Relaxed structures from a DFT study of Ga on Al's site at the threading mixed (a+c) dislocation in AlN (P63mc)

They can include metastable forms and reference structures, such as a clean host or a free molecule. Learned potentials proposed many of the starting structures, and made any amorphous part.

The host after the guest has left (336 Al and 336 N atoms), relaxed in r2SCAN:
672
Lattice="18.421 -18.8895 1.8583 18.7425 18.8895 -2.6399 0 0 9.9566" pbc="T T T"
N 16.721 11.744 -1.458
N 22.898 11.657 -1.542
Al 27.487 7.235 -1.407
N 19.839 11.698 -1.416
Al 25.939 9.854 -1.268
N 21.572 14.377 -1.268
N 15.374 14.508 -1.271
Al 13.508 9.942 -1.164
N 18.498 14.422 -1.214
Al 24.434 7.209 -1.08
Al 26.068 4.579 -1.045
Al 15.114 7.205 -1.003
Al 22.877 9.873 -0.997
Al 24.465 12.521 -1.015
N 20.4 17.101 -0.955
Al 18.261 7.215 -0.884
Al 21.368 7.203 -0.91
Al 16.66 9.923 -0.935
Al 19.79 9.896 -0.886
Al 15.17 12.668 -0.901
N 17.32 17.159 -0.928
Al 27.894 2.027 -0.767
Al 16.835 4.516 -0.8
Al 19.957 4.519 -0.771
Al 23.036 4.52 -0.844
Al 18.313 12.603 -0.776
Al 21.413 12.571 -0.813
Al 24.846 1.849 -0.678
Al 34.503 0.999 -0.614
Al 31.411 1.255 -0.648
Al 18.68 1.82 -0.581
Al 21.767 1.82 -0.607
Al 16.985 15.338 -0.553
Al 20.088 15.287 -0.555
Al 29.597 -0.502 -0.53
Al 23.588 -0.879 -0.391
Al 26.677 -0.815 -0.407
N 31.871 4.68 -0.297
Al 18.912 18.012 -0.249
Al 9.443 0.452 -0.07
Al 33.414 3.712 -0.082
N 7.095 4.409 -0.015
Al 6.556 0.777 0.06
Al 3.5 0.867 0.073
Al 13.18 -3.684 0.235
Al 28.78 -3.486 0.171
N 28.978 4.643 0.33
N 8.831 7.085 0.294
Al 5.431 3.534 0.392
N 10.395 9.878 0.428
N 10.375 4.265 0.476
N 27.437 7.25 0.472
Al 30.435 -6.114 0.631
N 8.722 -4.67 0.636
N 30.578 -4.222 0.594
Al 8.621 3.429 0.601
N 11.966 7.107 0.648
N 25.898 9.881 0.617
Al 11.768 -6.376 0.71
Al 30.55 3.881 0.736
Al 7.191 6.199 0.697
N 7.175 -7.278 0.794
N 26.053 4.558 0.836
N 24.414 7.211 0.807
N 13.533 9.917 0.753
Al 29.016 6.402 0.89
N 15.131 7.186 0.911
N 22.852 9.888 0.895
N 24.415 12.56 0.872
Al 10.256 -9.023 0.978
Al 10.276 -3.878 1.002
N 32.658 -1.576 0.972
N 13.679 4.408 0.962
N 23.042 4.509 1.049
Al 10.362 6.117 1.037
N 18.27 7.209 1.02
N 21.365 7.201 0.986
Al 27.472 9.006 1.043
N 16.668 9.926 0.974
N 19.782 9.905 1.013
N 15.167 12.673 1.006
N 27.937 1.952 1.117
N 16.855 4.494 1.108
N 19.973 4.506 1.13
N 18.295 12.621 1.127
N 21.379 12.597 1.083
Al 8.747 -6.418 1.205
N 5.828 -4.577 1.172
Al 32.241 -3.424 1.16
N 31.424 1.377 1.246
N 24.864 1.827 1.219
Al 11.938 8.962 1.183
N 29.553 -0.549 1.35
N 34.506 1.04 1.289
N 12.502 1.61 1.328
N 15.606 1.762 1.312
N 18.7 1.801 1.321
N 21.786 1.803 1.294
Al 25.982 6.346 1.309
Al 13.554 11.741 1.349
N 20.034 15.323 1.343
N 16.931 15.361 1.349
Al 27.622 3.744 1.392
Al 13.558 6.254 1.414
Al 24.41 8.984 1.373
N 7.798 -1.971 1.502
N 20.516 -0.907 1.526
N 23.593 -0.898 1.507
N 26.645 -0.829 1.485
Al 12.161 3.438 1.539
Al 22.928 6.306 1.545
Al 15.084 9.012 1.461
Al 22.915 11.651 1.547
N 4.733 -1.836 1.614
N 11.32 -1.333 1.633
N 14.351 -0.996 1.634
N 17.435 -0.918 1.565
Al 34.272 -0.796 1.646
Al 24.613 3.635 1.638
Al 16.717 6.312 1.598
Al 19.84 6.312 1.636
Al 18.225 9.014 1.588
Al 21.334 8.989 1.558
Al 16.702 11.729 1.616
N 18.863 18.053 1.649
N 22.324 -14.39 1.715
N 19.209 -14.337 1.735
Al 7.389 -3.752 1.733
N 19.234 -3.614 1.748
N 22.322 -3.617 1.72
Al 15.322 3.582 1.716
Al 19.836 11.686 1.663
Al 15.263 14.477 1.737
N 25.426 -3.595 1.764
Al 31.317 -0.525 1.778
N 9.416 0.484 1.792
Al 18.45 3.614 1.774
Al 21.547 3.612 1.75
N 33.387 3.785 1.787
Al 18.461 14.395 1.847
Al 21.554 14.356 1.814
N 16.155 -14.267 1.894
N 20.931 -11.688 1.873
N 24.076 -11.742 1.927
N 22.543 -9.024 1.928
N 20.932 -6.318 1.869
N 24.052 -6.326 1.9
N 16.171 -3.634 1.862
N 6.564 0.816 1.949
Al 23.367 0.92 1.931
Al 26.465 1.003 1.866
Al 29.576 1.371 1.912
Al 18.847 -17.975 1.965
N 17.835 -11.645 1.976
N 19.427 -8.993 1.957
N 25.685 -9.04 2.043
N 17.839 -6.309 1.959
Al 4.403 -3.645 1.99
Al 14.128 0.833 2.009
N 3.517 0.896 1.971
Al 17.196 0.898 1.988
Al 20.279 0.907 1.97
Al 33.04 2.002 2.044
N 16.341 -8.98 2.132
N 27.198 -6.288 2.058
N 13.153 -3.76 2.101
N 28.533 -3.459 2.062
Al 17.288 17.123 2.139
Al 20.371 17.074 2.118
Al 20.733 -15.297 2.222
N 14.777 -6.342 2.185
Al 19.011 -1.802 2.203
Al 22.09 -1.799 2.172
Al 25.175 -1.763 2.173
Al 28.247 -1.606 2.178
Al 11.175 0.521 2.178
Al 17.666 -15.253 2.307
N 14.768 -11.608 2.251
Al 15.945 -1.825 2.281
Al 9.488 -1.488 2.336
Al 6.348 -1.019 2.285
Al 3.25 -0.925 2.348
N 5.453 3.569 2.299
Al 22.471 -12.621 2.425
Al 20.799 -4.508 2.368
Al 23.897 -4.502 2.378
Al 12.899 -1.97 2.396
Al 19.373 -12.581 2.455
Al 20.978 -9.905 2.51
Al 24.096 -9.938 2.548
N 13.267 -8.974 2.45
Al 19.399 -7.201 2.521
Al 22.495 -7.217 2.485
Al 17.734 -4.507 2.45
Al 27.012 -4.441 2.493
N 8.637 3.436 2.493
N 30.416 3.716 2.504
Al 16.318 -12.535 2.647
Al 17.898 -9.88 2.62
Al 25.627 -7.211 2.578
N 11.716 -6.344 2.589
N 30.39 -6.254 2.555
N 7.216 6.215 2.606
N 11.725 -11.598 2.67
Al 27.235 -9.969 2.733
Al 16.342 -7.204 2.692
Al 14.717 -4.553 2.653
Al 8.195 1.592 2.652
Al 5.113 1.74 2.663
Al 2.032 1.801 2.671
Al 28.758 -7.182 2.832
Al 30.358 -4.316 2.829
N 10.148 -3.661 2.772
Al 31.961 4.609 2.816
N 28.957 6.364 2.77
Al 14.839 -9.856 2.882
N 10.206 -8.997 2.859
N 27.425 8.981 2.926
Al 13.296 -12.482 3.043
Al 13.296 -7.211 3.012
Al 7.097 4.369 3.049
N 10.416 6.119 2.961
N 8.691 -6.363 3.084
Al 11.706 -4.557 3.105
N 32.166 -3.431 3.081
N 11.967 8.954 3.106
N 25.929 6.313 3.195
Al 11.788 -9.856 3.268
N 27.523 3.674 3.257
N 13.585 6.241 3.326
N 24.373 8.967 3.262
N 13.572 11.755 3.255
N 12.142 3.448 3.431
Al 29.091 4.62 3.448
N 22.888 6.282 3.439
Al 8.797 7.071 3.358
N 15.099 9.013 3.375
N 22.899 11.656 3.437
Al 10.264 -7.251 3.452
N 34.227 -0.769 3.535
N 24.548 3.596 3.53
N 16.713 6.3 3.504
N 19.815 6.296 3.536
N 18.222 9.015 3.491
N 21.316 8.983 3.454
Al 10.345 9.862 3.511
N 16.712 11.751 3.526
N 7.288 -3.666 3.598
N 15.3 3.561 3.623
N 21.5 3.581 3.649
Al 10.417 4.291 3.562
Al 27.487 7.236 3.571
N 19.839 11.696 3.562
N 31.291 -0.54 3.653
N 18.417 3.589 3.678
Al 11.947 7.119 3.708
Al 25.938 9.855 3.71
N 21.577 14.375 3.708
N 15.379 14.526 3.673
Al 8.84 -4.627 3.753
N 23.318 0.883 3.832
N 26.415 0.964 3.769
N 29.531 1.321 3.801
Al 13.504 9.928 3.83
N 18.515 14.416 3.751
N 18.86 -17.946 3.865
Al 7.222 -7.26 3.892
N 4.334 -3.599 3.881
N 14.101 0.798 3.904
N 17.16 0.864 3.888
N 20.235 0.874 3.871
N 33.026 2.048 3.924
Al 26.066 4.581 3.933
Al 24.434 7.209 3.898
Al 32.621 -1.688 4.001
Al 13.655 4.452 4.023
Al 15.113 7.201 3.979
Al 16.657 9.924 4.043
Al 22.877 9.872 3.981
Al 24.465 12.521 3.963
N 20.404 17.101 4.021
N 20.748 -15.271 4.124
N 18.968 -1.836 4.103
N 22.048 -1.832 4.074
N 25.138 -1.797 4.078
N 28.211 -1.636 4.069
N 11.156 0.552 4.052
Al 23.033 4.522 4.135
Al 18.259 7.216 4.095
Al 21.367 7.203 4.069
Al 19.79 9.895 4.093
Al 15.149 12.671 4.071
N 17.326 17.166 4.05
N 17.669 -15.224 4.201
N 15.902 -1.864 4.177
N 9.43 -1.381 4.237
N 6.29 -0.964 4.187
N 3.194 -0.878 4.248
Al 27.889 2.031 4.204
Al 16.834 4.515 4.179
Al 19.956 4.52 4.208
Al 18.314 12.6 4.202
Al 21.414 12.57 4.165
N 22.481 -12.599 4.327
Al 5.841 -4.599 4.27
N 17.689 -4.536 4.343
N 20.762 -4.532 4.268
N 23.865 -4.526 4.286
N 12.88 -2.025 4.274
Al 34.488 0.981 4.348
Al 31.404 1.24 4.315
Al 24.836 1.858 4.299
N 19.37 -12.562 4.351
N 20.97 -9.899 4.409
N 19.371 -7.212 4.417
N 22.479 -7.226 4.388
N 26.968 -4.479 4.389
Al 12.503 1.676 4.399
Al 15.589 1.793 4.387
Al 18.677 1.82 4.397
Al 21.761 1.822 4.372
Al 17.051 15.34 4.43
Al 20.102 15.286 4.422
N 16.3 -12.512 4.533
N 17.875 -9.874 4.512
N 24.103 -9.935 4.455
N 25.62 -7.226 4.491
N 14.654 -4.589 4.537
Al 29.569 -0.487 4.463
N 8.144 1.658 4.543
Al 17.374 -17.036 4.591
N 16.298 -7.218 4.581
Al 7.745 -2.045 4.601
Al 17.417 -0.894 4.644
Al 20.493 -0.888 4.604
Al 23.566 -0.874 4.585
Al 26.617 -0.775 4.578
N 1.988 1.844 4.571
N 5.072 1.789 4.562
N 27.251 -9.986 4.651
N 28.733 -7.231 4.734
Al 4.701 -1.868 4.691
Al 11.29 -1.213 4.728
Al 14.337 -0.953 4.71
N 31.876 4.677 4.681
Al 18.926 18.017 4.731
Al 19.245 -14.373 4.817
Al 22.344 -14.42 4.789
N 14.8 -9.862 4.768
Al 19.217 -3.596 4.829
Al 22.292 -3.599 4.798
Al 25.377 -3.565 4.848
Al 28.439 -3.413 4.844
N 13.252 -12.5 4.921
N 13.239 -7.238 4.895
Al 20.92 -6.307 4.947
N 30.096 -4.433 4.905
Al 16.168 -3.609 4.948
Al 9.442 0.452 4.908
Al 33.415 3.702 4.894
Al 16.212 -14.31 4.986
Al 24.069 -11.755 4.997
Al 20.944 -11.702 4.952
Al 19.436 -8.992 5.039
Al 22.535 -9.022 5.003
Al 17.843 -6.297 5.043
Al 24.023 -6.311 4.971
N 11.621 -4.637 4.973
Al 6.555 0.777 5.038
N 7.096 4.412 4.965
Al 17.869 -11.66 5.063
N 11.741 -9.879 5.149
Al 25.66 -9.04 5.109
Al 27.14 -6.26 5.127
Al 3.498 0.867 5.051
Al 16.368 -8.979 5.221
Al 13.178 -3.684 5.213
Al 14.824 -11.63 5.345
N 10.206 -7.282 5.332
Al 14.798 -6.323 5.279
Al 30.305 -6.315 5.293
N 28.985 4.641 5.309
N 8.834 7.097 5.277
Al 5.431 3.536 5.371
N 10.394 9.915 5.428
Al 13.311 -8.987 5.545
N 10.376 4.27 5.456
N 27.439 7.249 5.451
N 8.722 -4.67 5.614
Al 8.622 3.432 5.581
N 11.966 7.121 5.626
N 25.899 9.88 5.595
Al 11.768 -6.376 5.689
Al 30.557 3.87 5.71
Al 7.194 6.204 5.678
N 13.512 9.977 5.745
Al 11.787 -11.626 5.769
N 7.175 -7.278 5.772
N 26.053 4.559 5.813
N 24.414 7.211 5.785
N 32.691 -1.495 5.92
N 13.678 4.413 5.94
Al 29.019 6.399 5.867
N 15.124 7.201 5.891
N 16.665 9.933 5.948
N 22.852 9.888 5.873
N 24.416 12.56 5.85
Al 10.256 -9.023 5.957
Al 10.276 -3.879 5.98
N 23.042 4.509 6.027
Al 10.364 6.124 6.016
N 18.268 7.212 5.998
N 21.365 7.201 5.964
Al 27.473 9.005 6.021
N 19.781 9.905 5.992
N 15.156 12.7 5.979
N 5.83 -4.578 6.15
N 27.94 1.954 6.09
N 16.853 4.498 6.087
N 19.973 4.507 6.108
N 18.294 12.624 6.105
N 21.379 12.597 6.061
Al 8.746 -6.418 6.184
N 31.426 1.403 6.211
N 24.864 1.829 6.199
Al 11.937 8.98 6.166
N 29.568 -0.529 6.335
N 34.513 1.067 6.257
N 12.503 1.611 6.306
N 15.606 1.764 6.29
N 18.699 1.802 6.299
N 21.786 1.803 6.273
Al 25.982 6.346 6.287
Al 13.492 11.844 6.327
N 20.046 15.323 6.321
N 16.975 15.365 6.327
Al 32.64 -3.235 6.391
Al 27.624 3.746 6.367
Al 13.557 6.262 6.394
Al 15.073 9.037 6.438
Al 24.41 8.984 6.352
N 17.33 -16.995 6.487
N 7.799 -1.971 6.48
N 17.435 -0.918 6.544
N 20.516 -0.906 6.505
N 23.59 -0.896 6.485
N 26.639 -0.813 6.469
Al 12.162 3.44 6.517
Al 22.928 6.307 6.523
Al 21.334 8.99 6.537
Al 22.915 11.651 6.526
N 4.735 -1.836 6.591
N 11.32 -1.333 6.611
N 14.351 -0.995 6.612
Al 34.314 -0.746 6.637
Al 24.613 3.637 6.618
Al 16.713 6.319 6.576
Al 19.838 6.313 6.614
Al 18.221 9.016 6.566
Al 16.693 11.732 6.588
Al 19.834 11.686 6.641
N 18.878 18.057 6.627
N 22.324 -14.39 6.694
N 19.207 -14.34 6.713
Al 7.39 -3.752 6.711
N 19.233 -3.614 6.728
N 22.321 -3.616 6.702
Al 15.321 3.584 6.694
Al 21.547 3.613 6.729
N 20.931 -6.318 6.848
Al 30.021 -4.34 6.832
N 16.17 -3.634 6.841
N 25.423 -3.583 6.758
N 28.447 -3.399 6.771
Al 31.329 -0.485 6.761
N 9.416 0.485 6.771
Al 18.449 3.615 6.753
N 33.388 3.793 6.766
Al 18.485 14.392 6.842
Al 21.562 14.355 6.795
Al 15.336 14.466 6.794
Al 18.841 -17.978 6.941
N 16.153 -14.272 6.871
N 20.931 -11.688 6.852
N 24.078 -11.738 6.906
N 19.427 -8.993 6.936
N 22.544 -9.022 6.907
N 17.839 -6.309 6.937
N 24.051 -6.321 6.878
N 6.564 0.818 6.928
N 3.518 0.897 6.949
Al 20.279 0.908 6.949
Al 23.368 0.922 6.91
Al 26.469 1.014 6.854
Al 29.584 1.402 6.901
N 17.834 -11.646 6.954
N 25.689 -9.028 7.022
N 27.193 -6.243 7.041
Al 4.407 -3.645 6.968
Al 14.128 0.834 6.987
Al 17.196 0.898 6.967
Al 33.043 2.014 7.029
N 16.341 -8.981 7.11
N 13.153 -3.76 7.08
Al 28.26 -1.585 7.136
Al 17.31 17.13 7.128
Al 20.38 17.074 7.1
Al 20.732 -15.298 7.2
N 14.769 -11.609 7.229
N 14.777 -6.343 7.163
Al 19.011 -1.802 7.183
Al 22.091 -1.798 7.154
Al 25.176 -1.752 7.16
Al 11.175 0.522 7.156
Al 17.663 -15.259 7.283
N 30.34 -6.132 7.275
Al 20.8 -4.508 7.349
Al 15.945 -1.825 7.26
Al 9.489 -1.487 7.314
Al 6.35 -1.019 7.263
Al 3.254 -0.924 7.326
N 5.455 3.572 7.277
Al 19.372 -12.582 7.433
Al 22.472 -12.619 7.404
N 13.267 -8.975 7.429
Al 17.734 -4.507 7.429
Al 23.902 -4.498 7.366
Al 12.899 -1.97 7.374
Al 20.979 -9.905 7.488
Al 24.1 -9.932 7.527
Al 19.4 -7.202 7.5
Al 22.497 -7.214 7.464
Al 27.034 -4.4 7.499
N 8.639 3.438 7.473
N 30.414 3.709 7.482
Al 16.318 -12.538 7.625
N 11.727 -11.6 7.648
Al 17.898 -9.881 7.598
Al 25.634 -7.196 7.558
N 11.717 -6.345 7.567
Al 14.717 -4.553 7.631
Al 8.196 1.594 7.631
Al 5.115 1.742 7.641
Al 2.035 1.803 7.65
N 7.223 6.225 7.586
Al 27.238 -9.951 7.723
Al 16.342 -7.205 7.671
N 28.958 6.362 7.748
N 10.206 -8.998 7.837
Al 28.785 -7.11 7.803
N 10.149 -3.662 7.751
Al 31.958 4.61 7.794
Al 14.84 -9.857 7.86
N 10.42 6.125 7.938
N 27.425 8.98 7.904
Al 13.297 -12.485 8.021
Al 13.297 -7.211 7.99
Al 7.1 4.374 8.027
N 8.691 -6.364 8.062
Al 11.706 -4.557 8.083
N 32.362 -3.311 8.147
N 11.981 8.96 8.079
Al 11.789 -9.857 8.246
N 27.524 3.668 8.234
N 25.929 6.312 8.174
N 24.373 8.967 8.24
N 13.586 6.244 8.304
Al 8.808 7.086 8.335
N 15.103 9.02 8.346
N 13.568 11.798 8.259
Al 10.265 -7.251 8.431
N 12.143 3.45 8.409
Al 29.089 4.618 8.426
N 22.889 6.281 8.418
N 21.316 8.983 8.432
N 34.267 -0.731 8.523
N 24.552 3.591 8.51
Al 10.417 4.295 8.539
N 16.713 6.301 8.481
N 19.816 6.295 8.514
N 18.224 9.013 8.47
Al 10.391 9.916 8.475
N 7.29 -3.666 8.576
N 31.328 -0.505 8.626
N 15.301 3.562 8.601
N 21.502 3.58 8.628
Al 8.841 -4.628 8.732
N 18.418 3.589 8.656
Al 11.949 7.125 8.686
N 18.862 -17.942 8.843
N 20.239 0.873 8.85
N 23.326 0.879 8.811
N 26.433 0.949 8.756
N 29.54 1.324 8.789
Al 7.223 -7.261 8.87
N 4.338 -3.599 8.859
N 14.102 0.799 8.882
N 17.162 0.864 8.866
N 33.033 2.06 8.91
N 28.288 -1.707 9.038
Al 32.671 -1.617 9.035
N 11.157 0.552 9.03
Al 13.655 4.454 9.001
N 20.75 -15.268 9.102
N 18.975 -1.836 9.081
N 22.064 -1.833 9.055
N 25.169 -1.8 9.061
N 17.671 -15.217 9.178
Al 5.843 -4.6 9.248
N 20.782 -4.53 9.248
N 15.905 -1.864 9.155
N 9.432 -1.382 9.215
N 6.293 -0.964 9.165
N 3.2 -0.878 9.226
N 19.372 -12.559 9.329
N 22.485 -12.595 9.306
N 17.695 -4.535 9.322
N 23.923 -4.519 9.27
N 12.881 -2.025 9.252
N 20.976 -9.895 9.387
N 24.115 -9.924 9.434
N 19.378 -7.209 9.395
N 22.496 -7.219 9.368
N 27.176 -4.432 9.422
Al 12.504 1.677 9.377
Al 15.59 1.793 9.365
N 16.301 -12.509 9.511
N 17.878 -9.872 9.49
N 25.665 -7.203 9.471
N 14.657 -4.589 9.515
N 8.145 1.657 9.521
N 1.992 1.845 9.549
N 5.074 1.788 9.54
Al 17.382 -17.024 9.57
N 27.275 -9.952 9.635
N 16.3 -7.217 9.559
Al 7.746 -2.046 9.58
Al 17.421 -0.894 9.622
Al 20.502 -0.889 9.582
N 14.8 -9.862 9.746
N 28.88 -7.106 9.734
Al 4.705 -1.869 9.67
Al 11.292 -1.213 9.707
Al 14.339 -0.953 9.688
Al 19.248 -14.369 9.795
Al 22.346 -14.417 9.768
Al 19.227 -3.597 9.806
Al 22.322 -3.599 9.775
Al 25.467 -3.561 9.826
N 13.25 -12.499 9.899
Al 20.946 -11.699 9.93
N 13.24 -7.238 9.874
Al 20.929 -6.305 9.925
Al 16.172 -3.609 9.926
Al 16.213 -14.306 9.965
Al 17.87 -11.658 10.041
Al 24.074 -11.749 9.975
Al 19.439 -8.99 10.017
Al 22.542 -9.018 9.981
Al 17.847 -6.296 10.021
Al 24.049 -6.306 9.952
N 11.622 -4.636 9.951
N 11.741 -9.879 10.127
Al 25.675 -9.026 10.091
Al 27.213 -6.246 10.109
Al 16.369 -8.979 10.199
Al 14.823 -11.629 10.323
N 10.207 -7.282 10.31
Al 14.799 -6.323 10.257
Al 13.311 -8.987 10.523
Al 11.786 -11.626 10.748
N 17.34 -16.985 11.467
